Tetragonal BaCdTiSe4 from first principles

BaCdTiSe4 was modelled from BaZnTiSe4 (P4/nbm; itself a constructed crystal) by replacing Zn by Cd.

r2SCAN: meta-GGA DFT (our DFT code), gave the structure
HSE06: hybrid DFT (our DFT code), at the r2SCAN geometry
PBEsol: plane-wave DFT (our DFT code), relaxed for itself
SevenNet-0: machine-learned potential, relaxed for itself

Computing times, on virtual CPUs of a shared Intel Xeon server
Method | k-points | One run
r2SCAN (our DFT code) | 3×3×4 | 2 min on 1 CPU
PBEsol (our DFT code) | 3×3×4 | 67 s on 1 CPU
r2SCAN+SOC (our DFT code) | 3×3×4 | 66 s on 4 CPUs
HSE06 (our DFT code) | 2×2×3 | 93 s on 2 CPUs
DD-r2SCANH (our DFT code) | 2×2×3 | 2.6 min on 2 CPUs
SevenNet-0 | n/a | under 1 s on 1 CPU
One run is the wall time to compute the 14-atom cell from scratch, at fixed geometry with those k-points, plus any analysis of its bands, orbitals and charges, which differs between methods. One run of DD-r2SCANH (our DFT code) leaves out the run for its permittivity.

{"space_group": "P4/nbm (No. 125, origin choice 1)", "abc_angstrom": [8.338, 8.338, 6.466], "angles": [90, 90, 90], "sites": [["Ti", "2c", 0, 0.5, 0], ["Cd", "2d", 0, 0.5, 0.5], ["Se", "8m", 0.1646, 0.3354, 0.2206], ["Ba", "2a", 0, 0, 0]]}

Property | Method and value
Band gap (eV) | r2SCAN gives 1.91, HSE06 gives 2.56, PBEsol gives 1.56
Formation energy (eV/atom) | r2SCAN gives −1.448, PBEsol gives −1.204, SevenNet-0 gives −1.279
Volume per atom (Å³) | r2SCAN gives 32.11, PBEsol gives 30.40, SevenNet-0 gives 32.52
Mean static permittivity | r2SCAN gives 8.2, PBEsol gives 9.0
Bulk modulus (GPa) | PBEsol gives 28, SevenNet-0 gives 19
Harmonic-mean electron mass (m_e) | PBEsol gives 1.472
Harmonic-mean hole mass (m_e) | r2SCAN gives 0.76, PBEsol gives 0.69
Mean electronic permittivity | r2SCAN gives 5.23, PBEsol gives 6.23
Shear modulus (GPa) | PBEsol gives 13, SevenNet-0 gives 8
Debye temperature from elasticity (K) | PBEsol gives 174, SevenNet-0 gives 141

In r2SCAN the gap is indirect; the valence edge is mainly Se p; the conduction edge is mainly Ti d. AK13 in the program VASP has no result, as it failed a test of convergence.

At 0 K, r2SCAN finds no imaginary vibration at the zone centre.